Relaxed crystal structures

CoNi7 (Fm-3m), relaxed in r2SCAN:
{"group": "Fm-3m", "cell": {"a": 6.967}, "sites": [["Co", "4a", 0, 0, 0], ["Ni", "4b", 0.5, 0.5, 0.5], ["Ni", "24d", 0, 0.25, 0.25]]}

Mn3CoNi4 (C2/m), relaxed in r2SCAN:
{"group": "C2/m", "cell": {"a": 8.502, "b": 5.312, "c": 5.127, "beta": 126.38}, "sites": [["Mn", "2a", 0, 0, 0], ["Mn", "4f", 0.25, 0.25, 0.5], ["Co", "2b", 0, 0.5, 0], ["Ni", "2c", 0, 0, 0.5], ["Ni", "2d", 0, 0.5, 0.5], ["Ni", "4e", 0.25, 0.25, 0]]}

CoNi4GeTe2 (R-3m), relaxed in r2SCAN:
{"group": "R-3m", "cell": {"a": 3.94, "c": 26.901}, "sites": [["Ge", "3a", 0, 0, 0], ["Co", "3b", 0, 0, 0.5], ["Ni", "6c", 0, 0, 0.4042], ["Ni", "6c", 0, 0, 0.3109], ["Te", "6c", 0, 0, 0.2189]]}

CoNi4GeTe2 (R3m), relaxed in r2SCAN:
{"group": "R3m", "cell": {"a": 3.974, "c": 27.558}, "sites": [["Ge", "3a", 0, 0, 0], ["Co", "3a", 0, 0, 0.1351], ["Te", "3a", 0, 0, 0.2244], ["Ni", "3a", 0, 0, 0.3144], ["Ni", "3a", 0, 0, 0.4063], ["Ni", "3a", 0, 0, 0.5993], ["Ni", "3a", 0, 0, 0.6912], ["Te", "3a", 0, 0, 0.781]]}

MnCoNi5Al3 (R3m), relaxed in r2SCAN:
{"group": "R3m", "cell": {"a": 4.027, "c": 24.67}, "sites": [["Mn", "3a", 0, 0, 0], ["Co", "3a", 0, 0, 0.1008], ["Ni", "3a", 0, 0, 0.1993], ["Ni", "3a", 0, 0, 0.2986], ["Al", "3a", 0, 0, 0.3986], ["Ni", "3a", 0, 0, 0.4973], ["Al", "3a", 0, 0, 0.5959], ["Ni", "3a", 0, 0, 0.6995], ["Al", "3a", 0, 0, 0.8034], ["Ni", "3a", 0, 0, 0.9009]]}

CoNi4GaTe2 (R-3m), relaxed in r2SCAN:
{"group": "R-3m", "cell": {"a": 3.973, "c": 26.675}, "sites": [["Ga", "3a", 0, 0, 0], ["Co", "3b", 0, 0, 0.5], ["Ni", "6c", 0, 0, 0.4035], ["Ni", "6c", 0, 0, 0.3116], ["Te", "6c", 0, 0, 0.2198]]}

CoNi4AsTe2 (R-3m), relaxed in r2SCAN:
{"group": "R-3m", "cell": {"a": 3.93, "c": 27.234}, "sites": [["As", "3a", 0, 0, 0], ["Co", "3b", 0, 0, 0.5], ["Ni", "6c", 0, 0, 0.405], ["Ni", "6c", 0, 0, 0.3102], ["Te", "6c", 0, 0, 0.2184]]}

CoNi5GeTe2 (I4mm), relaxed in r2SCAN:
{"group": "I4mm", "cell": {"a": 3.926, "c": 17.447}, "sites": [["Ge", "2a", 0, 0, 0], ["Ni", "2a", 0, 0, 0.5013], ["Ni", "4b", 0, 0.5, 0.0831], ["Ni", "4b", 0, 0.5, 0.9182], ["Co", "2a", 0, 0, 0.178], ["Te", "2a", 0, 0, 0.3298], ["Te", "2a", 0, 0, 0.6801]]}

CoNi3Ge2 (P-3m1), relaxed in r2SCAN:
{"group": "P-3m1", "cell": {"a": 3.992, "c": 5.031}, "sites": [["Co", "1a", 0, 0, 0], ["Ni", "1b", 0, 0, 0.5], ["Ni", "2d", "1/3", "2/3", 0.733], ["Ge", "2d", "1/3", "2/3", 0.2371]]}
